Relaxed surfaces of Y2Mn2O7 (Fd-3m)

Miller indices refer to the conventional cell with roughly a = 9.9 Å. A slab's termination, or an adsorbate's site, needn't be the most stable one. Unless it was free, the lattice is the bulk crystal's, which may come from another functional.

A (211) slab (16 Mn, 56 O and 16 Y atoms, net moment 48 μB), relaxed in r2SCAN+U with the first 32 atoms held:
88
Lattice="7.0103 0 0 0 17.1716 0 0 0 23.3948" pbc="T T F"
O 1.753 11 9.06
O 1.753 15.293 9.06
Mn 1.753 0 9.439
Y 5.258 0 9.439
O 5.258 2.146 9.439
Y 1.753 8.586 9.439
Mn 5.258 8.586 9.439
O 5.258 15.025 9.439
O 1.753 1.878 9.818
O 1.753 6.171 9.818
O 3.834 7.602 10.261
O 6.682 7.602 10.261
O 3.834 11.895 10.261
O 6.682 11.895 10.261
Mn 0 5.724 10.451
Mn 3.505 5.724 10.451
Y 0 14.31 10.451
Y 3.505 14.31 10.451
O 0.329 3.846 10.64
O 3.177 3.846 10.64
O 0.329 16.724 10.64
O 3.177 16.724 10.64
O 5.258 5.277 11.083
O 5.258 9.569 11.083
Mn 1.753 2.862 11.463
Y 5.258 2.862 11.463
O 1.753 9.301 11.463
Y 1.753 11.448 11.463
Mn 5.258 11.448 11.463
O 1.753 13.594 11.463
O 5.258 0.447 11.842
O 5.258 13.326 11.842
O 0.399 14.861 6.318
O 3.121 14.685 6.357
Y 3.83 8.955 6.72
O 3.013 11.044 6.716
O 0.608 11.008 6.752
Mn 0.144 16.568 6.833
O 5.442 16.407 7.148
O 5.258 3.802 7.198
O 2.175 7.816 7.196
O 1.748 3.62 7.258
Y 5.2 14.153 7.323
Mn 1.852 14.243 7.441
Y 1.767 5.725 7.623
Mn 5.221 5.558 7.701
O 5.152 7.47 7.72
O 5.246 11.831 7.789
O 0.351 0.649 8.185
O 3.153 0.503 8.291
O 0.332 13.273 8.252
Y 3.419 2.72 8.357
Y 0.036 2.915 8.42
Mn 7.008 11.428 8.441
O 3.208 13.31 8.367
Mn 3.489 11.488 8.466
O 3.645 5.258 8.614
O 6.855 5.329 8.584
O 3.838 9.596 8.728
O 6.662 9.554 8.686
O 0.333 1.852 12.174
O 3.157 1.894 12.215
O 3.35 6.119 12.318
O 0.14 6.19 12.288
Mn 6.994 17.131 12.436
Mn 3.503 0.019 12.46
Y 3.541 8.532 12.482
Y 6.925 8.728 12.544
O 6.713 15.309 12.534
O 6.658 10.945 12.61
O 3.837 15.346 12.649
O 3.856 10.798 12.716
O 1.741 16.788 13.112
O 1.647 3.978 13.181
Mn 1.715 5.889 13.201
Y 5.272 5.722 13.279
Mn 5.357 14.377 13.46
O 5.253 7.827 13.643
Y 1.694 14.466 13.579
O 5.68 3.631 13.706
O 1.753 7.645 13.704
O 1.937 12.212 13.754
O 4.113 0.439 14.149
Mn 3.65 12.052 14.069
O 6.518 0.404 14.185
Y 0.325 2.492 14.182
O 6.626 13.935 14.544
O 3.904 13.758 14.584

A (211) slab with H added as an adsorbate (1 H, 16 Mn, 56 O and 16 Y atoms, net moment 49 μB), relaxed in r2SCAN+U with the first 28 atoms held:
89
Lattice="7.0103 0 0 0 17.1716 0 0 0 23.3948" pbc="T T F"
O 0.399 14.861 6.314
O 3.121 14.685 6.354
Y 3.83 8.955 6.716
O 0.608 11.008 6.749
O 3.013 11.044 6.713
Mn 0.144 16.568 6.83
O 5.442 16.407 7.145
O 5.258 3.802 7.195
O 2.175 7.816 7.192
O 1.748 3.62 7.255
Y 5.2 14.153 7.32
Mn 1.852 14.243 7.438
Y 1.767 5.725 7.619
Mn 5.221 5.558 7.698
O 5.152 7.47 7.717
O 5.246 11.831 7.786
O 0.351 0.649 8.182
O 0.332 13.273 8.249
O 3.153 0.503 8.288
Y 3.419 2.72 8.354
Y 0.036 2.915 8.417
Mn 7.008 11.428 8.438
O 3.208 13.31 8.364
Mn 3.489 11.488 8.462
O 3.645 5.258 8.611
O 6.855 5.329 8.581
O 3.838 9.596 8.724
O 6.662 9.554 8.683
O 1.567 15.42 8.801
O 1.728 11.038 9.141
Y 1.645 8.694 9.304
Y 5.119 17.113 9.325
Mn 1.772 0.084 9.389
Mn 5.286 8.519 9.436
O 5.215 14.886 9.396
O 5.238 2.145 9.482
O 1.775 1.922 9.819
O 1.762 6.221 9.919
O 3.876 7.509 10.247
O 6.685 7.543 10.207
Y 0.136 14.389 10.243
O 3.85 11.809 10.336
O 6.611 11.933 10.319
Mn 0.019 5.689 10.424
Mn 3.522 5.686 10.435
O 0.305 16.72 10.5
O 0.421 3.881 10.582
O 3.089 16.613 10.585
O 3.196 3.818 10.675
Y 3.669 14.04 10.652
O 5.271 5.149 10.93
O 5.253 9.422 11.06
Mn 1.796 2.864 11.44
O 1.754 9.251 11.379
Mn 5.303 11.267 11.511
O 1.687 13.677 11.508
Y 5.087 2.68 11.589
O 5.205 0.381 11.683
Y 1.557 11.442 11.656
O 0.314 1.851 12.086
O 3.114 1.766 12.274
O 0.132 6.114 12.266
O 3.373 6.057 12.295
O 5.057 12.967 12.305
Mn 6.977 17.149 12.298
Y 3.534 8.483 12.431
Mn 3.459 17.042 12.365
Y 6.964 8.54 12.487
O 6.531 15.341 12.456
O 3.735 15.179 12.601
O 6.702 10.751 12.651
O 3.843 10.754 12.778
O 1.719 16.734 13.017
O 1.684 3.921 13.141
Mn 1.733 5.828 13.15
Y 5.272 5.628 13.204
O 5.25 7.722 13.586
Y 1.414 14.533 13.587
O 5.664 3.547 13.711
O 1.758 7.58 13.654
Mn 3.831 12.356 13.684
O 2.031 12.381 13.793
Mn 5.235 15.132 13.826
O 6.529 0.418 14.044
Y 0.348 2.419 14.125
O 4.478 16.778 14.128
O 3.939 13.976 14.846
O 6.533 14.528 14.808
H 4.389 13.804 15.684
